Relaxed structures: Pm-3m NdCd(110) on Fm-3m Au(111)

4 cells of NdCd(110) on 11 of Au(111), with [001] along [2-31]; the film is strained by +1.9% and −4.4% in the plane and +1.0% along its normal. The learned potential PET-MAD placed the film on the substrate, for up to three pairs of terminations. DFT then relaxed up to 6 Å on each side of the interface, with the rest of the substrate held and the rest of the film rigid, and the same atoms of each slab alone.

The interface (55 Au, 20 Cd and 20 Nd atoms), relaxed in r2SCAN+rVV10:
95
Lattice="-1.4537 7.5535 0 -10.1757 -2.5178 0 0 0 38.4" pbc="T T F"
Au -10.174 -0.842 7.374
Au -7.267 -0.842 7.374
Au -4.36 -0.842 7.374
Au -8.721 1.676 7.374
Au -5.813 1.676 7.374
Au -2.906 1.676 7.374
Au -10.174 4.194 7.374
Au -7.267 4.194 7.374
Au -4.36 4.194 7.374
Au -1.452 4.194 7.374
Au -2.906 6.712 7.374
Au -8.722 -0.004 9.802
Au -5.814 -0.004 9.802
Au -2.907 -0.004 9.802
Au -10.176 2.514 9.802
Au -7.268 2.514 9.802
Au -4.361 2.514 9.802
Au -1.454 2.514 9.802
Au -8.722 5.032 9.802
Au -5.814 5.032 9.802
Au -2.907 5.032 9.802
Au -1.454 7.549 9.802
Au -8.722 -1.679 12.173
Au -10.176 0.839 12.173
Au -7.268 0.839 12.173
Au -4.361 0.839 12.173
Au -1.454 0.839 12.173
Au -8.722 3.357 12.173
Au -5.815 3.357 12.173
Au -2.907 3.357 12.173
Au -7.268 5.875 12.173
Au -4.361 5.875 12.173
Au -1.454 5.875 12.173
Au -8.681 1.645 14.48
Au -5.813 1.658 14.537
Au -2.979 1.702 14.453
Au -1.52 4.145 14.508
Au -10.149 4.354 14.469
Au -2.885 6.665 14.49
Au -10.22 -0.84 14.623
Au -7.214 -0.838 14.641
Au -7.235 4.187 14.572
Au -4.378 4.213 14.612
Au -4.356 -0.841 14.712
Au -10.193 2.65 16.568
Au -2.092 0.554 16.755
Au -8.932 0.1 17.04
Au -4.401 1.996 17.029
Au -7.18 2.26 17.024
Au -5.631 4.818 17.082
Au -8.45 4.707 17.165
Au -2.961 5.486 17.167
Au -6.029 -0.317 17.266
Au -1.631 3.119 17.267
Au -11.169 5.065 17.41
Nd -3.587 -0.418 19.049
Nd -9.379 2.179 19.319
Nd -3.764 3.59 19.415
Nd -8.055 -1.368 19.59
Cd -1.04 1.8 19.603
Cd -6.893 4.369 19.599
Cd -6.214 1.351 19.667
Cd -1.933 6.321 19.804
Cd -3.476 1.333 21.992
Cd -4.223 5.778 22.13
Cd -8.579 0.749 22.211
Cd -9.304 3.906 22.177
Nd -5.86 -0.922 22.259
Nd -6.179 3.016 22.313
Nd -1.53 4.077 22.265
Nd -0.387 0.526 22.364
Nd -8.258 -1.454 24.975
Nd -3.17 -0.195 24.975
Cd -6.078 1.064 24.975
Nd -8.985 2.323 24.975
Cd -0.99 2.323 24.975
Nd -3.897 3.582 24.975
Cd -6.804 4.841 24.975
Cd -1.717 6.1 24.975
Nd -5.72 -0.83 27.659
Nd -0.632 0.429 27.659
Nd -6.447 2.946 27.659
Nd -1.359 4.205 27.659
Cd -8.63 0.435 28.1
Cd -3.542 1.694 28.1
Cd -9.357 4.212 28.1
Cd -4.269 5.471 28.1
Cd -6.078 1.065 30.338
Cd -0.99 2.324 30.338
Cd -6.805 4.842 30.338
Cd -1.717 6.101 30.338
Nd -8.26 -1.452 30.784
Nd -3.172 -0.193 30.784
Nd -8.987 2.325 30.784
Nd -3.899 3.583 30.784

The strained slab of Pm-3m NdCd(110) alone (20 Cd and 20 Nd atoms), relaxed in r2SCAN+rVV10:
40
Lattice="-1.4537 7.5535 0 -10.1757 -2.5178 0 0 0 25.6" pbc="T T F"
Nd -2.946 -0.002 7.233
Nd -8.761 2.516 7.231
Cd -0.973 2.746 7.323
Cd -6.788 5.264 7.322
Nd -8.417 -1.44 7.47
Cd -6.02 0.882 7.536
Nd -4.056 3.596 7.47
Cd -1.659 5.917 7.536
Cd -8.747 0.756 9.927
Cd -4.386 5.791 9.929
Cd -3.715 1.413 10.026
Cd -9.529 3.931 10.025
Nd -0.587 0.573 10.051
Nd -6.402 3.09 10.05
Nd -6.04 -0.928 10.152
Nd -1.678 4.108 10.153
Nd -8.325 -1.438 12.799
Nd -3.237 -0.179 12.799
Cd -6.145 1.08 12.799
Nd -9.052 2.339 12.799
Cd -1.057 2.339 12.799
Nd -3.964 3.598 12.799
Cd -6.872 4.857 12.799
Cd -1.784 6.116 12.799
Nd -5.787 -0.814 15.484
Nd -0.699 0.445 15.484
Nd -6.514 2.963 15.484
Nd -1.426 4.222 15.484
Cd -8.697 0.451 15.925
Cd -3.609 1.71 15.925
Cd -9.424 4.228 15.925
Cd -4.336 5.487 15.925
Cd -6.145 1.081 18.162
Cd -1.057 2.34 18.162
Cd -6.872 4.858 18.162
Cd -1.784 6.117 18.162
Nd -8.327 -1.436 18.609
Nd -3.24 -0.177 18.609
Nd -9.054 2.341 18.609
Nd -3.966 3.599 18.609
